Relaxed point defects in Ba4Sn3O10 (Cmce)

Each is one defect in a periodic cell, named by the atoms that it adds and removes. Nearby atoms may have rearranged, and its site needn't be the most stable one. Unless it was free, the lattice is the bulk crystal's, which may come from another functional.

Cl in place of one O atom (Ba24ClO59Sn18, charge +1), loosely relaxed in r2SCAN:
102
Lattice="-8.9747 -6.7122 0 8.9747 -6.7122 0 0 0 13.8413" pbc="T T T"
Sn -0.001 -0.028 0.004
O -4.369 -8.209 0.513
O -1.65 -8.204 0.484
O 1.649 -8.206 0.481
O 4.368 -8.209 0.516
O -1.365 -1.527 0.5
O 1.363 -1.527 0.5
Ba -0.002 -10.212 1.301
Ba -3.017 -3.554 1.566
Ba 3.015 -3.553 1.566
Ba -0.002 -6.261 1.81
O -0.002 -13.081 2.034
Ba -6.02 -6.281 1.985
O -3.011 -6.297 2.005
O 3.008 -6.297 2.005
Ba 6.017 -6.28 1.984
Sn -2.996 -8.517 2.135
Sn 2.992 -8.517 2.135
Sn -0.001 -1.86 2.116
O -0.002 -3.818 2.228
O -2.976 -10.48 2.263
O 2.975 -10.48 2.266
O -1.487 -8.182 3.431
O 1.475 -8.181 3.423
O -4.475 -8.232 3.47
O 4.468 -8.231 3.474
O -1.493 -1.653 3.477
O 1.488 -1.653 3.478
Cl 0 -10.644 4.5
Sn -0.002 -8.228 4.722
O -3.111 -3.796 4.7
O 3.109 -3.796 4.699
Sn -5.959 -8.546 4.784
Sn 5.956 -8.545 4.784
O -6.027 -6.339 4.907
Ba -3.035 -6.291 4.946
Ba 3.032 -6.29 4.946
O 6.026 -6.339 4.907
O -0.002 -6.173 4.944
Ba 0 -13.401 5.022
Ba -0.001 -3.594 5.328
Ba -3.091 -10.259 5.409
Ba 3.089 -10.26 5.41
O 1.345 -8.161 6.347
O -4.611 -8.195 6.422
O -1.346 -8.162 6.35
O 4.609 -8.194 6.424
O -1.658 -1.566 6.435
O 1.656 -1.567 6.436
Sn -5.993 -6.726 6.935
Sn 5.991 -6.725 6.935
Sn -0.001 -6.692 6.998
O -1.618 -11.943 7.435
O 1.617 -11.943 7.436
O -4.636 -5.213 7.425
O 4.634 -5.212 7.425
O -1.358 -5.2 7.484
O 1.356 -5.2 7.484
Ba -0.001 -9.878 8.544
Ba -2.994 -3.155 8.541
Ba 2.992 -3.154 8.541
Ba -3.01 -7.111 8.905
Ba 3.008 -7.111 8.905
Ba 0 -0.399 8.944
O -5.988 -7.119 8.956
O 0 -7.149 8.982
O 5.986 -7.119 8.956
O -2.954 -9.63 9.145
O 2.95 -9.63 9.144
Sn -5.995 -4.888 9.056
Sn -0.001 -4.852 9.099
Sn 5.993 -4.888 9.055
O -0.001 -2.894 9.254
O -1.491 -11.854 10.384
O 1.49 -11.854 10.386
O -1.495 -5.169 10.399
O 1.494 -5.169 10.398
O -4.49 -5.137 10.366
O 4.489 -5.137 10.367
O -3.007 -2.915 11.572
O 3.004 -2.915 11.573
Sn -0.001 -11.621 11.712
O -0.001 -9.65 11.697
Sn -3 -4.881 11.701
Sn 2.998 -4.882 11.701
O -3.017 -7.114 11.805
O 3.016 -7.114 11.805
O -0.001 -0.409 11.816
Ba -5.986 -7.12 11.879
Ba -0.002 -7.123 11.854
Ba 5.984 -7.12 11.879
Ba -3.014 -9.862 12.228
Ba 3.012 -9.863 12.227
Ba -0.001 -3.162 12.267
O -1.36 -11.943 13.341
O 1.358 -11.943 13.342
O -4.364 -5.199 13.317
O -1.64 -5.221 13.327
O 1.638 -5.222 13.327
O 4.362 -5.2 13.317
Sn -3.023 -6.711 13.829
Sn 3.021 -6.712 13.829

Cl in place of one O atom (Ba24ClO59Sn18, charge -1), loosely relaxed in r2SCAN:
102
Lattice="-8.9747 -6.7122 0 8.9747 -6.7122 0 0 0 13.8413" pbc="T T T"
Sn -3.001 -6.679 0.018
Sn 2.973 -6.6 0.037
O -1.344 -1.654 0.436
O -4.342 -8.2 0.519
O -1.608 -8.08 0.527
O 1.601 -8.073 0.539
O 4.406 -7.991 0.478
O 1.374 -1.534 0.474
Ba -0.144 -10.191 1.075
O 3.269 -10.337 1.482
Ba -3.026 -3.502 1.477
Ba 2.975 -3.522 1.616
O -0.157 -13.144 1.945
Ba -5.977 -6.244 1.884
O -2.861 -10.473 1.986
Ba 6.002 -6.28 1.97
Sn 2.983 -8.503 2.134
O -3.068 -6.271 2.053
Ba -0.01 -6.315 2.116
O 3.007 -6.233 2.067
Sn 0.004 -1.851 2.131
Sn -2.988 -8.515 2.155
O 0.119 -3.803 2.323
O 4.53 -8.338 3.411
O 1.508 -1.436 3.423
Cl 1.399 -11.085 3.544
O -4.454 -8.46 3.525
O -1.526 -8.243 3.485
O 1.556 -8.164 3.509
O -1.476 -1.678 3.507
O 2.818 -3.787 4.69
Sn 0.014 -8.787 4.793
Sn -6.032 -8.538 4.785
Sn 5.969 -8.522 4.797
O -0.037 -6.338 4.94
O 6.039 -6.274 4.866
Ba -0.039 -13.128 4.98
O -5.849 -6.422 4.969
Ba -3.005 -6.314 5.016
Ba 2.911 -6.297 4.977
O -3.08 -3.768 4.958
Ba -0.02 -3.602 5.391
Ba -3.085 -10.133 5.542
Ba 3.139 -10.167 5.867
O 4.608 -8.073 6.399
O -1.655 -1.461 6.444
O 1.527 -1.478 6.405
O -4.737 -8.355 6.53
O 1.434 -8.109 6.641
O -1.571 -8.079 6.695
Sn -0.049 -6.742 6.937
Sn 5.985 -6.641 6.903
Sn -6.022 -6.78 6.972
O 1.611 -11.947 7.424
O -1.637 -11.849 7.407
O 4.618 -5.164 7.438
O -4.606 -5.36 7.498
O -1.365 -5.165 7.466
O 1.332 -5.198 7.466
Ba -0.042 -9.837 8.442
Ba -2.954 -3.146 8.488
Ba 2.939 -3.166 8.566
O 3.147 -9.68 8.754
Ba -2.968 -7.133 8.917
Ba 2.947 -7.125 8.876
O 6.009 -7.067 8.93
Ba -0.034 -0.404 8.894
O -6.125 -7.113 9.017
O -0.024 -7.084 9.032
Sn -5.991 -4.902 9.076
Sn -0.02 -4.886 9.066
Sn 5.962 -4.876 9.082
O -3.03 -9.631 9.232
O -0.025 -2.906 9.192
O -1.466 -11.802 10.343
O 1.453 -11.577 10.359
O -4.541 -5.189 10.408
O 4.467 -5.196 10.38
O -1.524 -5.072 10.401
O 1.464 -5.111 10.404
O 3.035 -2.896 11.5
O -3.127 -2.917 11.622
Sn -0.023 -11.619 11.707
Sn -3.035 -4.886 11.698
Sn 2.975 -4.86 11.694
O 0.034 -0.419 11.729
O -2.971 -7.109 11.827
O 2.943 -7.07 11.85
Ba -5.991 -7.133 11.874
Ba -0.009 -7.099 11.926
Ba 5.89 -7.128 11.892
O -0.11 -9.673 12.029
Ba -0.027 -3.186 12.215
Ba -3.035 -9.85 12.295
Ba 3.015 -9.878 12.608
O -1.423 -12.073 13.268
O 1.329 -12.022 13.316
O -4.391 -5.265 13.3
O -1.679 -5.152 13.33
O 1.611 -5.123 13.327
O 4.319 -5.108 13.313
Sn -0.036 -0.107 13.783

Cl in place of one O atom (Ba24ClO59Sn18, atomic moments summing to 0.7 μB), loosely relaxed in r2SCAN:
102
Lattice="-8.9747 -6.7122 0 8.9747 -6.7122 0 0 0 13.8413" pbc="T T T"
Sn -3.03 -6.666 0.029
Sn 2.993 -6.604 0.012
O -4.38 -8.169 0.539
O -1.642 -8.089 0.517
O 1.604 -8.063 0.514
O 4.398 -8.028 0.473
O -1.348 -1.642 0.453
O 1.372 -1.538 0.48
Ba -0.147 -10.178 1.065
Ba -3.049 -3.495 1.491
O 3.175 -10.346 1.577
Ba 2.984 -3.517 1.598
O -0.114 -13.139 1.961
O -2.895 -10.469 2.023
Ba -0.017 -6.276 2
Ba 6.015 -6.276 1.961
Ba -6.057 -6.19 1.983
O 3.033 -6.23 2.041
Sn -3.005 -8.509 2.148
Sn 2.978 -8.47 2.126
O -3.057 -6.275 2.072
Sn 0.005 -1.855 2.13
O 0.119 -3.805 2.332
O 4.513 -8.331 3.418
O 1.5 -1.472 3.448
O -4.437 -8.419 3.545
O -1.508 -8.281 3.472
O 1.536 -8.077 3.472
O -1.481 -1.686 3.501
Cl 1.149 -10.964 3.711
O 2.878 -3.79 4.702
Sn -6.016 -8.541 4.793
Sn 0.028 -8.536 4.778
Sn 5.962 -8.529 4.792
O -0.042 -6.339 4.949
O 6.037 -6.288 4.867
O -3.081 -3.776 4.93
Ba -0.042 -13.218 5.013
O -5.887 -6.405 4.963
Ba -3.026 -6.308 5.005
Ba 2.967 -6.28 4.957
Ba -0.015 -3.615 5.368
Ba -3.094 -10.174 5.481
Ba 3.168 -10.198 5.86
O 4.604 -8.08 6.401
O -1.662 -1.489 6.445
O 1.559 -1.511 6.424
O -4.701 -8.326 6.516
O -1.456 -8.169 6.549
O 1.375 -8.178 6.51
Sn 5.991 -6.656 6.907
Sn -6.016 -6.78 6.979
Sn -0.036 -6.736 6.974
O 1.612 -11.959 7.437
O -1.624 -11.865 7.395
O 4.628 -5.169 7.431
O -4.598 -5.362 7.497
O -1.37 -5.209 7.478
O 1.341 -5.234 7.472
Ba -0.033 -9.876 8.489
Ba -2.954 -3.147 8.509
Ba 2.952 -3.166 8.557
O 3.138 -9.68 8.736
Ba -2.989 -7.13 8.933
Ba 2.984 -7.127 8.903
O 6.011 -7.071 8.934
Ba -0.025 -0.412 8.913
O -6.108 -7.113 9.024
O -0.015 -7.129 9.017
Sn -5.986 -4.902 9.081
Sn -0.017 -4.89 9.081
Sn 5.973 -4.875 9.071
O -2.991 -9.627 9.212
O -0.034 -2.918 9.18
O -1.454 -11.805 10.335
O 1.465 -11.557 10.373
O -4.529 -5.179 10.407
O 4.469 -5.18 10.362
O -1.514 -5.116 10.407
O 1.47 -5.133 10.397
O 3.028 -2.894 11.489
O -3.08 -2.915 11.598
Sn -0.022 -11.623 11.713
Sn -3.027 -4.882 11.706
Sn 2.98 -4.856 11.686
O 0.037 -0.416 11.737
O -2.999 -7.098 11.838
O 2.961 -7.072 11.829
Ba -5.989 -7.132 11.899
Ba -0.011 -7.11 11.924
Ba 5.906 -7.128 11.881
O -0.123 -9.675 12.022
Ba -0.026 -3.183 12.229
Ba -3.029 -9.843 12.282
Ba 2.997 -9.885 12.609
O -1.422 -12.075 13.278
O 1.329 -12.016 13.324
O -4.386 -5.221 13.319
O -1.674 -5.163 13.346
O 1.618 -5.13 13.322
O 4.332 -5.113 13.296
Sn -0.03 -0.104 13.794
